Relaxed point defects in SbITe10Mg12 (P-42m)

Each is one defect in a periodic cell, named by the atoms that it adds and removes. Nearby atoms may have rearranged, and its site needn't be the most stable one. Unless it was free, the lattice is the bulk crystal's, which may come from another functional.

One Sb vacancy (I4Mg48Sb3Te40, charge -2, atomic moments summing to 0.3 μB), relaxed in r2SCAN+rVV10:
95
Lattice="12.8846 0 0 0 12.8846 0 0 0 19.5004" pbc="T T T"
I 9.656 3.24 0.014
I 3.223 9.64 0.023
Mg 0.706 1.323 1.254
Mg 12.138 11.477 1.34
Mg 4.963 4.891 1.643
Mg 8.018 1.431 1.673
Mg 11.377 4.946 1.692
Mg 1.512 7.916 1.69
Mg 7.932 7.986 1.653
Mg 4.868 11.435 1.676
Te 2.982 0.09 3.057
Te 9.894 12.773 3.075
Te 6.458 3.158 3.269
Te 12.876 3.251 3.307
Te 3.264 6.404 3.295
Te 9.625 6.459 3.297
Te 6.429 9.711 3.276
Te 0.025 9.577 3.358
Mg 4.71 1.534 4.737
Mg 11.271 1.576 4.817
Mg 1.621 11.302 4.823
Mg 8.162 11.337 4.753
Mg 1.614 4.822 4.9
Mg 8.029 4.806 4.879
Mg 11.257 8.024 4.931
Mg 4.849 8.065 4.879
Te 6.436 12.882 6.391
Te 3.24 3.185 6.495
Te 9.658 3.185 6.488
Te 6.442 6.438 6.524
Te 3.232 9.691 6.492
Te 9.642 9.691 6.504
Te 0.002 12.883 6.509
Te 0.004 6.424 6.554
Mg 1.621 1.594 8.122
Mg 8.011 1.588 8.075
Mg 4.826 4.812 8.12
Mg 11.264 4.794 8.128
Mg 1.62 8.076 8.12
Mg 8.051 8.068 8.127
Mg 4.872 11.291 8.083
Mg 11.264 11.291 8.119
Te 3.266 0.001 9.747
Te 9.619 0 9.746
Te 6.443 3.202 9.744
Te 3.227 6.444 9.749
Te 9.663 6.442 9.749
Te 0.004 9.688 9.741
Te 0.004 3.197 9.755
Te 6.442 9.682 9.755
Mg 4.871 1.594 11.413
Mg 11.264 1.59 11.373
Mg 1.619 4.814 11.377
Mg 8.054 4.814 11.371
Mg 4.822 8.077 11.38
Mg 11.267 8.086 11.37
Mg 1.622 11.293 11.372
Mg 8.015 11.297 11.419
Te 0.002 0.001 12.984
Te 3.228 3.193 13.001
Te 9.649 3.194 12.993
Te 6.442 6.446 12.967
Te 0.006 6.461 12.952
Te 3.235 9.704 13.005
Te 9.664 9.701 13.006
Te 6.442 0.007 13.103
Mg 4.845 4.824 14.611
Mg 11.271 4.848 14.577
Mg 1.602 8.078 14.608
Mg 8.033 8.076 14.607
Mg 8.169 1.55 14.742
Mg 1.619 1.582 14.672
Mg 11.275 11.308 14.68
Mg 4.715 11.354 14.753
Te 6.429 3.177 16.212
Te 0.022 3.284 16.159
Te 9.628 6.427 16.192
Te 3.255 6.48 16.197
Te 6.46 9.723 16.217
Te 12.876 9.653 16.209
Te 9.888 0.102 16.424
Te 2.994 12.802 16.436
Mg 4.879 1.455 17.82
Mg 7.928 4.906 17.834
Mg 1.518 4.958 17.804
Mg 11.377 7.937 17.802
Mg 4.963 7.99 17.841
Mg 8.015 11.443 17.822
Mg 12.066 1.423 18.209
Mg 0.797 11.545 18.294
I 3.215 3.223 19.467
Sb 6.448 6.446 19.494
Sb 12.878 6.438 19.495
I 9.677 9.668 19.479
Sb 6.438 12.881 19.498

One Mg vacancy (I4Mg47Sb4Te40, charge -2), relaxed in r2SCAN+rVV10:
95
Lattice="12.8846 0 0 0 12.8846 0 0 0 19.5004" pbc="T T T"
I 9.675 3.204 0
Sb 6.445 6.443 0.019
Sb 12.865 6.429 0.014
Sb 6.423 12.869 0.014
Sb 0.299 0.296 0.245
Mg 4.891 4.892 1.634
Mg 11.549 11.548 1.598
Mg 7.937 1.483 1.693
Mg 1.482 7.939 1.692
Mg 7.939 7.938 1.704
Mg 11.492 4.881 1.79
Mg 4.879 11.491 1.789
Te 3.105 0.098 3.209
Te 0.098 3.105 3.206
Te 6.419 3.209 3.297
Te 3.205 6.419 3.296
Te 9.671 6.432 3.298
Te 6.431 9.67 3.297
Te 12.872 9.684 3.287
Te 9.683 12.871 3.286
Mg 4.749 1.524 4.826
Mg 11.339 1.665 4.819
Mg 1.523 4.747 4.825
Mg 1.665 11.34 4.819
Mg 8.042 4.814 4.883
Mg 4.813 8.041 4.882
Mg 11.288 8.06 4.882
Mg 8.06 11.287 4.881
Te 6.436 0.004 6.511
Te 3.216 3.217 6.497
Te 9.668 3.207 6.503
Te 0.005 6.435 6.51
Te 6.436 6.437 6.522
Te 3.206 9.668 6.503
Te 9.664 9.664 6.519
Te 12.877 12.878 6.508
Mg 1.607 1.608 8.086
Mg 8.051 1.608 8.104
Mg 4.811 4.81 8.102
Mg 11.272 4.827 8.099
Mg 1.609 8.05 8.104
Mg 8.051 8.051 8.115
Mg 4.827 11.271 8.099
Mg 11.285 11.284 8.108
Te 3.219 0.002 9.736
Te 0.001 3.219 9.736
Te 6.437 3.216 9.741
Te 3.216 6.436 9.741
Te 9.661 6.435 9.742
Te -0.001 9.66 9.743
Te 6.434 9.662 9.743
Te 9.661 12.883 9.742
Mg 4.826 1.608 11.363
Mg 11.279 1.609 11.355
Mg 1.608 4.825 11.362
Mg 8.049 4.822 11.359
Mg 4.822 8.049 11.359
Mg 11.275 8.047 11.358
Mg 1.608 11.28 11.356
Mg 8.046 11.276 11.358
Te 0.001 0.003 12.973
Te 6.44 -0.001 12.979
Te 3.22 3.22 12.983
Te 9.664 3.215 12.974
Te 6.433 6.433 12.97
Te 12.883 6.44 12.978
Te 3.214 9.665 12.974
Te 9.655 9.655 12.969
Mg 1.61 1.612 14.631
Mg 8.059 1.606 14.617
Mg 4.828 4.83 14.625
Mg 11.29 4.809 14.617
Mg 8.043 8.045 14.604
Mg 1.604 8.06 14.616
Mg 4.807 11.29 14.618
Mg 11.267 11.27 14.597
Te 6.435 3.201 16.215
Te 12.864 3.197 16.223
Te 3.201 6.439 16.215
Te 9.653 6.426 16.201
Te 6.427 9.656 16.202
Te 12.873 9.674 16.211
Te 3.194 12.865 16.222
Te 9.675 12.878 16.213
Mg 11.393 7.92 17.82
Mg 7.918 11.4 17.82
Mg 11.527 1.31 17.911
Mg 4.881 1.515 17.882
Mg 1.512 4.889 17.88
Mg 7.941 4.918 17.854
Mg 4.921 7.941 17.855
Mg 1.306 11.525 17.907
I 3.219 3.227 19.474
I 3.204 9.676 19.497
I 9.684 9.687 19.487

One Mg vacancy (I4Mg47Sb4Te40, charge -1, atomic moments summing to 0.4 μB), relaxed in r2SCAN+rVV10:
95
Lattice="12.8846 0 0 0 12.8846 0 0 0 19.5004" pbc="T T T"
I 9.642 3.242 0.014
Sb 6.44 6.441 0.025
Sb 12.859 6.419 0.011
I 3.243 9.643 0.015
Sb 6.417 12.86 0.01
Sb 12.867 12.868 0.038
I 9.715 9.717 0.053
Mg 4.878 4.878 1.624
Mg 7.897 1.475 1.703
Mg 1.474 7.898 1.703
Mg 7.936 7.936 1.713
Mg 11.482 4.907 1.811
Mg 4.907 11.482 1.811
Mg 11.447 11.448 1.894
Te 3.026 0.069 3.117
Te 0.069 3.026 3.117
Te 6.391 3.202 3.297
Te 3.201 6.392 3.296
Te 9.657 6.426 3.31
Te 6.426 9.657 3.309
Te 9.622 0.026 3.366
Te 0.025 9.623 3.366
Mg 4.68 1.51 4.771
Mg 1.51 4.68 4.77
Mg 11.337 1.69 4.861
Mg 8.021 4.803 4.894
Mg 4.803 8.021 4.893
Mg 11.264 8.017 4.94
Mg 1.689 11.338 4.861
Mg 8.017 11.264 4.94
Te 6.376 0.018 6.486
Te 3.196 3.197 6.472
Te 9.657 3.219 6.515
Te 0.017 6.377 6.486
Te 6.427 6.428 6.524
Te 3.219 9.658 6.515
Te 9.654 9.654 6.537
Te 12.881 12.883 6.506
Mg 1.606 1.607 8.104
Mg 8.024 1.601 8.086
Mg 4.795 4.796 8.089
Mg 11.271 4.825 8.121
Mg 1.601 8.024 8.085
Mg 8.038 8.038 8.135
Mg 4.825 11.271 8.121
Mg 11.285 11.285 8.114
Te 3.22 0.003 9.745
Te 9.648 0.006 9.722
Te 0.003 3.22 9.746
Te 6.432 3.217 9.726
Te 3.216 6.433 9.726
Te 0.006 9.649 9.721
Te 9.668 6.44 9.751
Te 6.44 9.668 9.752
Mg 11.267 1.609 11.343
Mg 8.048 4.819 11.349
Mg 4.817 8.049 11.349
Mg 1.609 11.268 11.343
Mg 4.838 1.608 11.357
Mg 1.607 4.839 11.357
Mg 11.278 8.064 11.358
Mg 8.064 11.279 11.358
Te 0 0.001 12.962
Te 6.465 0.011 12.98
Te 3.223 3.224 12.968
Te 9.673 3.224 12.976
Te 6.442 6.444 12.961
Te 0.01 6.466 12.981
Te 3.224 9.676 12.977
Te 9.688 9.689 12.988
Mg 1.609 1.61 14.589
Mg 8.083 1.609 14.616
Mg 4.833 4.834 14.594
Mg 11.283 4.846 14.594
Mg 1.608 8.084 14.616
Mg 8.058 8.06 14.574
Mg 4.845 11.285 14.595
Mg 11.297 11.298 14.622
Te 3.256 0.036 16.202
Te 6.462 3.23 16.201
Te 0.035 3.258 16.202
Te 3.229 6.463 16.2
Te 9.678 6.473 16.202
Te 6.472 9.68 16.202
Te 9.718 0.035 16.261
Te 0.034 9.719 16.261
Mg 7.933 4.981 17.808
Mg 4.981 7.935 17.808
Mg 11.413 7.954 17.836
Mg 7.952 11.416 17.835
Mg 4.941 1.563 17.873
Mg 11.427 1.604 17.864
Mg 1.562 4.944 17.873
Mg 1.603 11.428 17.865
I 3.178 3.18 19.462

One interstitial I atom (I5Mg48Sb4Te40, charge +1), loosely relaxed in r2SCAN+rVV10:
97
Lattice="12.8846 0 0 0 12.8846 0 0 0 19.5004" pbc="T T T"
Sb 0.038 0.033 0.006
I 9.669 3.221 0.003
I 1.668 4.773 0.032
Sb 6.408 6.404 0.007
I 9.841 9.485 0.005
I 3.218 9.657 -0.002
Sb 12.575 6.749 0.191
I 3.939 2.504 0.529
Mg 7.939 1.405 1.74
Mg 7.89 7.877 1.721
Mg 5.035 11.384 1.739
Mg 11.448 11.436 1.72
Mg 1.563 1.383 1.806
Mg 5.059 4.879 1.806
Mg 11.232 4.877 1.827
Mg 1.564 8.093 1.826
Te 12.883 3.198 3.309
Te 3.242 6.442 3.309
Te 6.469 9.621 3.339
Te 9.702 12.855 3.339
Te 6.586 3.184 3.418
Te 9.618 6.457 3.386
Te 12.868 9.707 3.385
Te 3.256 12.738 3.418
Mg 4.865 1.574 4.928
Mg 1.6 4.84 4.918
Mg 8.075 11.249 4.936
Mg 11.288 1.592 4.954
Mg 4.847 8.035 4.955
Mg 11.277 8.049 4.967
Mg 8.106 4.807 5.05
Mg 1.633 11.217 5.05
Te 3.225 3.216 6.473
Te 0.007 6.434 6.543
Te 9.672 9.653 6.548
Te 6.469 12.856 6.537
Te 9.722 3.19 6.597
Te 6.442 6.427 6.561
Te 3.252 9.603 6.598
Te 0.014 12.883 6.561
Mg 1.63 1.638 8.122
Mg 4.804 4.811 8.123
Mg 8.06 8.047 8.144
Mg 11.278 11.266 8.144
Mg 8.061 1.582 8.151
Mg 11.304 4.831 8.178
Mg 1.61 8.021 8.178
Mg 4.859 11.265 8.152
Te 3.247 0.031 9.712
Te 6.411 3.194 9.712
Te 0.03 3.219 9.768
Te 3.222 6.411 9.768
Te 9.663 6.437 9.752
Te 0.004 9.662 9.753
Te 6.471 9.656 9.755
Te 9.67 12.855 9.755
Mg 11.289 1.588 11.322
Mg 7.996 4.826 11.286
Mg 4.854 8.037 11.322
Mg 11.266 8.06 11.337
Mg 1.616 11.329 11.286
Mg 4.845 1.597 11.365
Mg 1.626 4.815 11.378
Mg 8.061 11.266 11.364
Te 9.571 3.157 12.852
Te 3.285 9.754 12.852
Te 0.037 0.024 12.952
Te 3.234 3.207 12.986
Te 6.417 6.404 12.952
Te 12.878 6.448 12.957
Te 9.673 9.653 12.972
Te 6.454 12.873 12.974
Mg 11.149 4.786 14.37
Mg 1.655 8.176 14.37
Mg 8.02 8.035 14.508
Mg 11.29 11.306 14.508
Mg 1.641 1.611 14.589
Mg 8.054 1.591 14.578
Mg 4.83 4.799 14.589
Mg 4.852 11.272 14.577
Te 12.711 3.213 16.043
Te 3.228 6.614 16.042
Te 9.623 6.37 16.105
Te 0.07 9.701 16.105
Te 6.448 3.193 16.208
Te 6.456 9.617 16.171
Te 3.249 12.877 16.207
Te 9.709 12.87 16.173
Mg 0.982 5.459 17.029
Mg 11.316 8.009 17.476
Mg 8.103 11.222 17.732
Mg 5.194 1.247 17.768
Mg 11.389 1.482 17.821
Mg 7.905 4.938 17.807
Mg 4.96 7.936 17.819
Mg 1.502 11.421 17.804
Sb 6.685 12.64 19.49

One interstitial I atom (I5Mg48Sb4Te40, charge -1), relaxed in r2SCAN+rVV10:
97
Lattice="12.8846 0 0 0 12.8846 0 0 0 19.5004" pbc="T T T"
Sb 0.015 0.016 0.014
Sb 6.372 0.068 0.022
Sb 0.068 6.37 0.023
Sb 6.419 6.42 0.015
Mg 7.943 1.503 1.713
Mg 11.38 4.937 1.714
Mg 1.502 7.943 1.713
Mg 7.93 7.931 1.691
Mg 4.937 11.38 1.712
Mg 11.392 11.392 1.694
Mg 1.278 1.28 2.052
Mg 5.165 5.166 2.064
I 3.223 3.222 2.408
Te 9.685 6.49 3.31
Te 12.835 9.639 3.31
Te 6.49 9.687 3.309
Te 9.639 12.836 3.31
Te 12.547 3.155 3.478
Te 6.78 3.285 3.48
Te 3.284 6.782 3.481
Te 3.153 12.547 3.475
Mg 4.732 1.707 4.682
Mg 1.704 4.738 4.684
Mg 11.293 8.031 4.959
Mg 8.028 11.297 4.96
Mg 11.076 1.534 5.089
Mg 8.252 4.906 5.091
Mg 4.907 8.253 5.09
Mg 1.534 11.075 5.087
Te 6.366 0.07 6.469
Te 3.218 3.223 6.511
Te 0.067 6.373 6.47
Te 9.66 9.664 6.54
Te 6.471 6.471 6.581
Te 12.855 12.854 6.581
Te 9.665 3.219 6.763
Te 3.22 9.664 6.761
Mg 1.622 1.623 8.111
Mg 4.817 4.818 8.111
Mg 7.95 1.576 8.188
Mg 11.373 4.864 8.192
Mg 1.576 7.952 8.189
Mg 8.072 8.075 8.174
Mg 11.251 11.252 8.173
Mg 4.862 11.374 8.191
Te 3.213 0.06 9.785
Te 0.06 3.215 9.786
Te 6.38 3.225 9.785
Te 3.224 6.38 9.785
Te 9.688 6.459 9.76
Te 12.866 9.635 9.759
Te 6.457 9.69 9.76
Te 9.634 12.866 9.759
Mg 11.297 1.587 11.32
Mg 8.026 4.852 11.32
Mg 4.851 8.026 11.32
Mg 1.587 11.297 11.32
Mg 4.808 1.631 11.435
Mg 1.631 4.809 11.437
Mg 11.257 8.067 11.387
Mg 8.067 11.257 11.386
Te 9.661 3.219 12.855
Te 3.22 9.661 12.855
Te 6.456 6.457 12.97
Te 12.866 6.456 12.973
Te 9.662 9.663 13.012
Te 6.456 12.867 12.971
Te 12.868 12.868 12.97
Te 3.221 3.221 13.071
Mg 8.152 1.581 14.507
Mg 11.169 4.858 14.507
Mg 1.581 8.151 14.508
Mg 4.859 11.169 14.505
Mg 1.587 1.587 14.636
Mg 4.853 4.854 14.636
Mg 8.052 8.051 14.616
Mg 11.273 11.273 14.615
Te 6.594 3.216 16.076
Te 12.728 3.223 16.074
Te 3.214 6.593 16.079
Te 3.225 12.728 16.074
Te 9.662 6.455 16.225
Te 6.455 9.663 16.224
Te 12.869 9.661 16.224
Te 9.66 12.868 16.223
Mg 5.041 1.397 17.541
Mg 1.402 5.034 17.546
Mg 11.403 1.503 17.811
Mg 7.92 4.936 17.814
Mg 4.935 7.921 17.813
Mg 1.503 11.404 17.812
Mg 11.437 7.887 17.857
Mg 7.889 11.435 17.857
I 3.21 3.201 18.374
I 9.661 3.219 19.479
I 3.218 9.662 19.48
I 9.662 9.66 19.489

One interstitial Te atom (I4Mg48Sb4Te41, charge -2), relaxed in r2SCAN+rVV10:
97
Lattice="12.8846 0 0 0 12.8846 0 0 0 19.5004" pbc="T T T"
Sb 0.029 0.009 0.022
Sb 6.366 0.076 0.046
Sb 0.047 6.393 0.014
Sb 6.428 6.407 0.021
Mg 7.943 1.518 1.744
Mg 11.395 4.925 1.724
Mg 1.517 7.929 1.724
Mg 7.926 7.909 1.714
Mg 4.922 11.384 1.744
Mg 11.414 11.396 1.715
Mg 1.371 1.321 2.016
Mg 5.124 5.069 2.022
Te 3.306 3.137 2.379
Te 9.715 6.5 3.315
Te 12.822 9.606 3.314
Te 6.509 9.688 3.314
Te 9.639 12.817 3.315
Te 12.521 3.115 3.447
Te 3.326 6.804 3.448
Te 6.874 3.318 3.506
Te 3.118 12.453 3.502
Mg 1.905 4.535 4.439
Mg 4.636 1.803 4.501
Mg 11.34 7.983 4.988
Mg 8.03 11.296 4.972
Mg 11.071 1.532 5.083
Mg 8.315 4.914 5.116
Mg 4.909 8.256 5.083
Mg 1.525 11.009 5.112
Te 6.343 0.099 6.411
Te 0.149 6.29 6.404
Te 9.681 9.644 6.535
Te 3.239 3.199 6.552
Te 6.487 6.471 6.584
Te 12.855 12.837 6.584
Te 9.696 3.209 6.806
Te 3.23 9.631 6.804
Mg 1.627 1.615 8.105
Mg 4.823 4.813 8.103
Mg 7.929 1.561 8.152
Mg 11.434 4.875 8.161
Mg 1.566 7.891 8.16
Mg 8.081 8.074 8.17
Mg 11.252 11.244 8.169
Mg 4.878 11.396 8.153
Te 9.711 6.451 9.743
Te 12.876 9.614 9.742
Te 6.46 9.699 9.75
Te 9.627 12.863 9.748
Te 3.221 0.049 9.788
Te 0.068 3.206 9.799
Te 6.39 3.219 9.785
Te 3.232 6.371 9.798
Mg 11.287 1.587 11.308
Mg 8.034 4.856 11.3
Mg 4.852 8.036 11.307
Mg 1.585 11.289 11.303
Mg 4.808 1.633 11.431
Mg 1.64 4.799 11.439
Mg 11.259 8.067 11.376
Mg 8.064 11.261 11.379
Te 9.652 3.219 12.847
Te 3.221 9.667 12.851
Te 6.454 6.455 12.96
Te 12.869 6.455 12.967
Te 9.661 9.664 13.003
Te 6.457 12.868 12.974
Te 12.87 12.871 12.96
Te 3.223 3.217 13.085
Mg 8.147 1.588 14.514
Mg 11.158 4.863 14.495
Mg 1.576 8.163 14.499
Mg 4.853 11.175 14.512
Mg 4.852 4.857 14.648
Mg 8.041 8.058 14.609
Mg 11.267 11.284 14.609
Mg 1.582 1.59 14.651
Te 6.591 3.217 16.084
Te 12.703 3.226 16.064
Te 3.214 6.615 16.067
Te 3.224 12.729 16.08
Te 9.659 6.464 16.212
Te 6.453 9.669 16.225
Te 12.86 9.665 16.213
Te 9.654 12.871 16.225
Mg 1.37 5.067 17.527
Mg 5.022 1.417 17.581
Mg 11.413 1.492 17.828
Mg 7.928 4.942 17.818
Mg 4.947 7.911 17.828
Mg 1.499 11.397 17.817
Mg 11.41 7.914 17.866
Mg 7.876 11.448 17.875
I 3.178 3.237 18.317
I 9.668 3.216 19.462
I 3.225 9.657 19.462
I 9.647 9.675 19.494

One interstitial Te atom (I4Mg48Sb4Te41, charge -1, atomic moments summing to 0.6 μB), relaxed in r2SCAN+rVV10:
97
Lattice="12.8846 0 0 0 12.8846 0 0 0 19.5004" pbc="T T T"
Sb 6.366 0.075 0.009
I 9.648 9.674 0.001
Mg 7.956 1.476 1.703
Mg 11.387 4.948 1.691
Mg 1.493 7.939 1.691
Mg 7.938 7.915 1.704
Mg 4.965 11.368 1.703
Mg 11.408 11.384 1.704
Mg 1.391 1.333 1.892
Mg 5.105 5.057 1.898
Te 3.26 3.183 2.572
Te 9.691 6.467 3.31
Te 12.855 9.631 3.311
Te 6.491 9.668 3.31
Te 9.657 12.836 3.31
Te 6.747 3.239 3.449
Te 12.619 3.171 3.408
Te 3.269 6.714 3.412
Te 3.201 12.574 3.449
Mg 4.718 1.72 4.796
Mg 1.773 4.67 4.75
Mg 11.14 1.551 5.038
Mg 11.319 8.003 4.953
Mg 4.891 8.19 5.041
Mg 8.04 11.286 4.952
Mg 8.214 4.889 5.06
Mg 1.551 11.109 5.06
Te 6.388 0.052 6.482
Te 0.094 6.346 6.463
Te 9.679 9.645 6.521
Te 6.463 6.456 6.571
Te 12.871 12.861 6.571
Te 3.23 3.21 6.658
Te 9.678 3.212 6.705
Te 3.227 9.647 6.708
Mg 1.604 1.594 8.177
Mg 7.983 1.578 8.173
Mg 4.846 4.836 8.176
Mg 11.372 4.852 8.168
Mg 1.588 7.952 8.169
Mg 8.077 8.066 8.153
Mg 11.258 11.248 8.153
Mg 4.862 11.342 8.174
Te 9.694 6.45 9.738
Te 12.874 9.632 9.738
Te 6.464 9.675 9.748
Te 9.647 12.86 9.747
Te 3.227 0.02 9.795
Te 0.034 3.216 9.801
Te 6.419 3.214 9.794
Te 3.224 6.405 9.801
Mg 11.284 1.583 11.333
Mg 8.047 4.854 11.325
Mg 4.857 8.039 11.333
Mg 1.585 11.277 11.326
Mg 4.82 1.62 11.422
Mg 1.631 4.809 11.428
Mg 11.264 8.061 11.366
Mg 8.064 11.259 11.371
Te 9.659 3.217 12.876
Te 3.222 9.663 12.875
Te 6.462 6.454 12.965
Te 12.87 6.454 12.963
Te 9.664 9.66 12.988
Te 6.46 12.864 12.97
Te 12.869 12.863 12.965
Te 3.225 3.214 13.052
Mg 8.134 1.585 14.518
Mg 11.182 4.859 14.504
Mg 1.582 8.14 14.506
Mg 4.855 11.188 14.515
Mg 1.586 1.588 14.618
Mg 4.852 4.853 14.616
Mg 8.053 8.059 14.601
Mg 11.266 11.272 14.602
Te 6.567 3.218 16.086
Te 12.74 3.221 16.072
Te 3.22 6.581 16.075
Te 3.221 12.754 16.083
Te 9.664 6.456 16.207
Te 6.453 9.666 16.215
Te 12.866 9.659 16.207
Te 9.657 12.87 16.216
Mg 1.393 5.045 17.538
Mg 5.004 1.433 17.569
Mg 11.41 1.493 17.799
Mg 7.935 4.933 17.791
Mg 4.946 7.915 17.8
Mg 11.408 7.915 17.841
Mg 1.505 11.388 17.79
Mg 7.882 11.441 17.845
I 3.187 3.236 18.471
I 9.669 3.21 19.471
Sb 0.044 6.398 19.493
Sb 6.453 6.43 19.493
I 3.23 9.654 19.471
Sb 0.009 12.869 19.492

One interstitial Sb atom (I4Mg48Sb5Te40, charge +3), relaxed in r2SCAN+rVV10:
97
Lattice="12.8846 0 0 0 12.8846 0 0 0 19.5004" pbc="T T T"
Sb 12.864 0.017 0.033
Sb 6.423 6.46 0.033
I 9.695 9.631 0.02
Sb 6.421 0.014 0.081
Mg 8.257 1.788 1.35
Mg 4.659 11.053 1.36
Mg 1.465 1.573 1.643
Mg 4.859 4.98 1.64
Mg 11.461 5.014 1.745
Mg 1.418 7.867 1.745
Mg 8.005 7.901 1.661
Mg 11.419 11.326 1.661
Sb 6.419 0.022 3.022
Te 9.595 0.034 3.224
Te 6.461 3.154 3.207
Te 6.417 9.729 3.23
Te 3.289 12.856 3.213
Te 0.006 3.218 3.322
Te 3.219 6.443 3.32
Te 9.655 6.433 3.325
Te 0.001 9.672 3.324
Mg 11.301 8.023 4.942
Mg 11.274 1.656 4.959
Mg 8.091 4.821 4.965
Mg 1.573 4.872 4.951
Mg 4.787 8.053 4.96
Mg 1.615 11.23 4.969
Mg 4.71 1.727 5.098
Mg 8.155 11.182 5.098
Te 0.002 0.004 6.48
Te 6.433 0.011 6.523
Te 9.659 3.216 6.543
Te 6.438 6.439 6.479
Te 3.228 9.668 6.544
Te 3.142 3.3 6.611
Te 12.878 6.449 6.564
Te 9.729 9.599 6.599
Mg 1.552 1.606 8.191
Mg 8.069 1.643 8.195
Mg 11.266 4.84 8.183
Mg 4.837 4.89 8.19
Mg 8.034 8.009 8.18
Mg 1.603 8.06 8.184
Mg 4.802 11.259 8.194
Mg 11.319 11.292 8.182
Te 3.207 0.014 9.741
Te 9.665 0.001 9.738
Te 6.43 3.237 9.742
Te 6.442 9.662 9.738
Te 12.855 3.222 9.778
Te 9.646 6.429 9.776
Te 3.221 6.471 9.779
Te 0.015 9.681 9.778
Mg 8.036 11.292 11.349
Mg 4.829 1.615 11.351
Mg 11.253 1.611 11.39
Mg 1.602 4.841 11.366
Mg 8.031 4.834 11.391
Mg 4.832 8.074 11.39
Mg 11.258 8.07 11.363
Mg 1.611 11.297 11.392
Te 6.432 0.011 12.97
Te 12.872 0.01 13
Te 3.226 3.217 12.951
Te 9.624 3.203 12.991
Te 6.433 6.456 13
Te 12.872 6.455 12.958
Te 3.24 9.703 12.991
Te 9.637 9.692 12.954
Mg 11.246 4.843 14.528
Mg 1.601 8.08 14.528
Mg 1.639 1.618 14.554
Mg 8.025 1.604 14.591
Mg 4.826 4.803 14.555
Mg 8.029 8.114 14.56
Mg 4.839 11.304 14.59
Mg 11.217 11.297 14.561
Te 0.008 3.239 16.13
Te 3.207 6.436 16.131
Te 9.647 6.485 16.141
Te 12.845 9.679 16.143
Te 3.238 0.021 16.25
Te 9.621 0.01 16.261
Te 6.422 3.203 16.252
Te 6.436 9.71 16.263
Mg 11.486 1.474 17.704
Mg 1.423 5.022 17.696
Mg 7.87 5.076 17.701
Mg 4.971 7.845 17.704
Mg 11.424 7.903 17.716
Mg 1.368 11.457 17.702
Mg 4.829 1.611 17.836
Mg 8.032 11.3 17.851
I 9.81 3.401 19.307
I 3.037 9.514 19.31
I 3.158 3.28 19.496
Sb 12.87 6.453 19.479

One interstitial Sb atom (I4Mg48Sb5Te40, charge -1), loosely relaxed in r2SCAN+rVV10:
97
Lattice="12.8846 0 0 0 12.8846 0 0 0 19.5004" pbc="T T T"
I 9.666 3.211 -0.002
I 9.858 9.468 0.036
Sb 0.046 0.019 0.054
Sb 6.421 6.395 0.053
Sb 12.881 6.444 0.107
I 4.257 2.184 0.259
Sb 2.141 4.306 0.358
Mg 1.45 1.836 1.588
Mg 4.608 4.99 1.589
Mg 7.815 1.491 1.672
Mg 7.864 7.937 1.732
Mg 4.95 11.511 1.672
Mg 11.388 11.462 1.733
Mg 11.349 4.924 1.789
Mg 1.518 7.977 1.788
Te 3.12 0.041 3.289
Te 9.608 0.044 3.315
Te 6.401 3.321 3.288
Te 9.618 6.472 3.346
Te 6.395 9.715 3.313
Te 12.854 9.708 3.346
Te 12.709 3.211 3.495
Te 3.231 6.615 3.492
Mg 4.814 1.628 4.835
Mg 8.01 4.839 4.933
Mg 1.568 4.873 4.884
Mg 11.258 8.067 4.925
Mg 1.602 11.316 4.933
Mg 8.027 11.296 4.899
Mg 11.139 1.592 5.037
Mg 4.849 8.185 5.037
Te 6.414 0.028 6.508
Te 3.202 3.239 6.474
Te 9.637 9.688 6.519
Te 12.848 0.007 6.565
Te 9.575 3.252 6.618
Te 6.434 6.475 6.566
Te 12.859 6.465 6.551
Te 3.189 9.75 6.618
Mg 1.61 1.646 8.093
Mg 4.795 4.83 8.094
Mg 11.262 4.845 8.142
Mg 1.595 8.063 8.142
Mg 8.06 8.073 8.137
Mg 11.252 11.265 8.137
Mg 7.991 1.596 8.167
Mg 4.845 11.334 8.167
Te 3.22 0.066 9.744
Te 0.01 3.236 9.737
Te 6.376 3.221 9.744
Te 3.205 6.43 9.737
Te 9.658 6.461 9.753
Te 6.452 9.681 9.752
Te 12.863 9.667 9.754
Te 9.645 12.874 9.752
Mg 11.303 1.589 11.319
Mg 8.021 4.826 11.295
Mg 4.852 8.023 11.319
Mg 1.615 11.305 11.295
Mg 4.819 1.623 11.401
Mg 1.61 4.831 11.368
Mg 11.271 8.054 11.358
Mg 8.063 11.263 11.377
Te 9.641 3.199 12.861
Te 6.443 6.409 12.946
Te 3.241 9.685 12.861
Te 0.032 12.883 12.946
Te 3.209 3.23 13.003
Te 12.876 6.45 12.962
Te 9.675 9.649 12.983
Te 6.449 12.876 12.97
Mg 8.113 1.597 14.538
Mg 11.2 4.813 14.485
Mg 1.627 8.126 14.486
Mg 4.844 11.212 14.539
Mg 1.63 1.59 14.606
Mg 4.85 4.811 14.605
Mg 8.066 7.997 14.553
Mg 11.328 11.259 14.553
Te 12.762 3.185 16.068
Te 3.256 6.563 16.068
Te 6.464 9.596 16.142
Te 9.728 12.861 16.143
Te 6.515 3.186 16.154
Te 9.667 6.402 16.193
Te 0.039 9.659 16.194
Te 3.256 12.811 16.155
Mg 1.389 5.053 17.438
Mg 5.401 1.041 17.576
Mg 11.497 7.828 17.729
Mg 8.242 11.083 17.696
Mg 11.429 1.451 17.834
Mg 7.911 4.934 17.845
Mg 4.99 7.897 17.833
Mg 1.508 11.414 17.845
Sb 6.837 12.488 19.445
I 3.231 9.659 19.498
